Relaxed point defects in CaAl2Si2 (P-3m1)

Each is one defect in a periodic cell, named by the atoms that it adds and removes. Nearby atoms may have rearranged, and its site needn't be the most stable one. Unless it was free, the lattice is the bulk crystal's, which may come from another functional.

One Ca vacancy (Al20Ca9Si20), relaxed in r2SCAN:
49
Lattice="6.2081 3.5843 7.1017 -4.1387 7.1685 7.1017 -4.1387 -7.1685 7.1017" pbc="T T T"
Al -2.08 1.204 4.443
Al 2.096 1.212 4.433
Si -2.073 -1.197 5.203
Si 0.003 2.39 5.203
Si 4.155 2.4 5.253
Ca -2.075 -3.611 7.096
Ca -4.139 0 7.102
Ca -0.005 -0.003 7.089
Ca -2.078 3.611 7.103
Ca 2.093 3.59 7.093
Si -4.13 -2.395 8.958
Si 0.005 -2.397 8.993
Si -2.075 1.198 8.991
Si 2.067 1.205 8.959
Si -4.14 4.79 8.976
Si 0.007 4.785 8.995
Si 4.148 4.775 8.973
Al -4.134 -4.801 9.698
Al -2.063 -1.203 9.733
Al 0.003 2.391 9.733
Al 4.154 2.402 9.696
Al -2.092 5.989 9.705
Al 2.07 -1.181 9.757
Al -4.145 2.41 9.756
Al 2.092 5.973 9.759
Al -4.161 -2.389 11.546
Al 2.076 1.174 11.549
Al -4.139 4.765 11.548
Al 0.022 -2.405 11.601
Al -6.223 1.183 11.609
Al -2.072 1.193 11.572
Al -0.007 4.788 11.572
Al 2.065 8.385 11.607
Si -6.217 -1.191 12.332
Si -2.076 -1.201 12.31
Si 2.071 -1.206 12.329
Si -4.136 2.379 12.346
Si 0.006 2.386 12.314
Si -2.075 5.981 12.312
Si 2.06 5.979 12.347
Ca -4.163 -0.006 14.212
Ca 0.008 -0.027 14.202
Ca -2.065 3.587 14.216
Ca 0.005 7.195 14.209
Si -6.225 1.184 16.052
Si -2.072 1.195 16.102
Si 0.003 4.781 16.102
Al -4.165 2.373 16.872
Al 0.01 2.381 16.862

One Al vacancy (Al19Ca10Si20), relaxed in r2SCAN:
49
Lattice="6.2081 3.5843 7.1017 -4.1387 7.1685 7.1017 -4.1387 -7.1685 7.1017" pbc="T T T"
Al -1.989 1.242 4.411
Al 2.003 1.24 4.405
Si -2.066 -1.176 5.211
Si 4.13 2.378 5.203
Si 0.012 2.396 5.326
Ca -4.137 -7.155 7.099
Ca -2.093 -3.596 7.103
Ca -4.125 -0.011 7.116
Ca -0.003 0.006 7.115
Ca -2.06 3.586 7.112
Ca 2.081 3.585 7.136
Si -4.135 -2.469 8.999
Si -0.013 -2.401 8.984
Si -2.065 1.195 9.004
Si 2.075 1.186 8.994
Si -4.139 4.786 8.994
Si 0 4.78 9.008
Si 4.209 4.816 9.005
Al -2.109 -1.216 9.733
Al 2.061 -1.209 9.732
Al -4.137 2.393 9.74
Al 0.009 2.388 9.739
Al 4.13 2.433 9.73
Al 2.11 5.944 9.73
Al -2.066 6.024 9.734
Al -4.137 -2.466 11.509
Al -0.015 -2.401 11.559
Al -6.207 1.186 11.558
Al -2.068 1.187 11.58
Al 2.082 1.195 11.566
Al -4.137 4.791 11.571
Al 0.004 4.79 11.575
Al 2.078 8.361 11.561
Si -6.191 -1.203 12.309
Si -2.085 -1.205 12.318
Si 2.065 -1.204 12.294
Si -4.142 2.39 12.321
Si 0.007 2.387 12.32
Si -2.069 5.994 12.314
Si 2.092 5.963 12.316
Ca -4.147 -0.004 14.225
Ca 0.02 -0.021 14.207
Ca -2.071 3.585 14.204
Ca 0.003 7.178 14.186
Si -6.275 1.233 16.099
Si -2.051 1.189 16.092
Si 0.004 4.78 16.082
Al -4.166 2.347 16.822
Al 0.052 2.371 16.83

One Si vacancy (Al20Ca10Si19), relaxed in r2SCAN:
49
Lattice="6.2081 3.5843 7.1017 -4.1387 7.1685 7.1017 -4.1387 -7.1685 7.1017" pbc="T T T"
Al 2.106 1.175 4.437
Al -2.101 1.184 4.451
Si -2.05 -1.19 5.206
Si 4.116 2.417 5.218
Ca -2.07 -3.589 7.093
Ca 0.002 -0.06 7.124
Ca -4.134 0.004 7.096
Ca -2.129 3.612 7.13
Ca 2.133 3.63 7.138
Si -4.147 -2.435 9.033
Si 0.002 -2.389 8.98
Si -2.065 1.19 8.97
Si 2.062 1.213 8.967
Si -4.146 4.775 8.985
Si 0.002 4.769 8.979
Si 4.184 4.81 9.033
Al -2.061 -1.203 9.735
Al 2.076 -1.194 9.721
Al -4.142 2.381 9.724
Al -0.005 2.383 9.737
Al 4.144 2.388 9.738
Al -2.081 5.968 9.737
Al 2.065 5.981 9.743
Al -4.136 -4.778 9.959
Al 0.012 -2.376 11.548
Al -4.148 -2.341 11.543
Al 2.068 1.208 11.55
Al -6.203 1.19 11.55
Al -2.069 1.195 11.555
Al -4.141 4.758 11.553
Al -0.001 4.772 11.555
Al 2.045 8.365 11.551
Si -6.232 -1.218 12.32
Si -2.062 -1.213 12.31
Si 2.078 -1.187 12.292
Si -4.137 2.375 12.303
Si -0.001 2.388 12.308
Si -2.089 5.973 12.304
Si 2.073 5.986 12.311
Ca 2.068 -3.575 14.199
Ca -4.143 -0.013 14.196
Ca 0.002 0.005 14.197
Ca -2.071 3.576 14.199
Ca -0.015 7.172 14.204
Si -6.251 1.219 16.126
Si -2.093 1.192 16.092
Si 0.004 4.766 16.087
Al -4.148 2.403 16.845
Al -0.024 2.382 16.847
